Relaxed point defects in HfAs2O7 (P21)

Each is one defect in a periodic cell, named by the atoms that it adds and removes. Nearby atoms may have rearranged, and its site needn't be the most stable one. Unless it was free, the lattice is the bulk crystal's, which may come from another functional.

One O vacancy (As12Hf6O41), relaxed in r2SCAN:
59
Lattice="-5.2064 -8.5 -0.1455 -7.5097 0 7.1089 -23.1289 0 6.6723" pbc="T T T"
O -3.725 -5.241 0.193
O -5.723 -4.874 2.245
O -8.312 -5.736 2.646
As -7.29 -4.423 2.625
O -10.554 -7.717 2.81
O -12.544 -3.469 3.876
O -7.306 -3.537 4.025
O -14.739 -1.43 3.997
O -9.545 -1.493 4.101
As -10.585 -0.192 4.105
As -5.394 -0.148 4.332
O -12.129 -0.605 4.551
O -6.954 -0.611 4.671
O -20.419 -7.479 5.102
Hf -18.441 -2.192 5.064
O -15.242 -7.53 5.169
Hf -13.266 -2.184 5.281
Hf -8.069 -2.225 5.382
O -19.69 -3.692 5.797
O -14.491 -3.714 5.956
O -9.298 -3.709 6.105
O -22.169 -2.564 6.283
O -16.965 -2.58 6.465
As -25.147 -7.977 6.572
O -11.775 -2.631 6.604
O -19.353 -1.019 6.586
As -19.998 -7.969 6.738
O -14.136 -0.996 6.743
As -14.851 -8.033 6.786
As -21.042 -3.69 6.762
O -21.706 -5.21 6.901
As -15.851 -3.723 6.911
O -8.962 -1.04 6.856
O -24.004 -6.845 6.955
O -16.492 -5.255 7.04
As -10.603 -3.683 7.149
O -13.688 -6.903 7.241
O -18.859 -6.846 7.196
O -26.454 -7.881 7.621
O -21.351 -7.932 7.686
O -16.172 -7.962 7.775
Hf -27.883 -6.491 8.075
O -25.737 -3.228 8.284
Hf -22.598 -6.358 8.382
O -20.574 -3.215 8.386
Hf -17.373 -6.418 8.521
O -15.345 -3.271 8.537
O -23.822 -4.956 9.125
O -18.479 -4.817 9.214
As -25.453 -4.58 9.533
O -28.4 -7.673 9.628
O -21.074 -5.669 9.633
As -20.038 -4.367 9.593
O -23.298 -7.795 9.682
O -25.258 -3.471 10.834
O -27.465 -1.432 10.953
As -23.273 -0.12 11.149
O -24.838 -0.544 11.505
O -33.241 -7.505 12.094
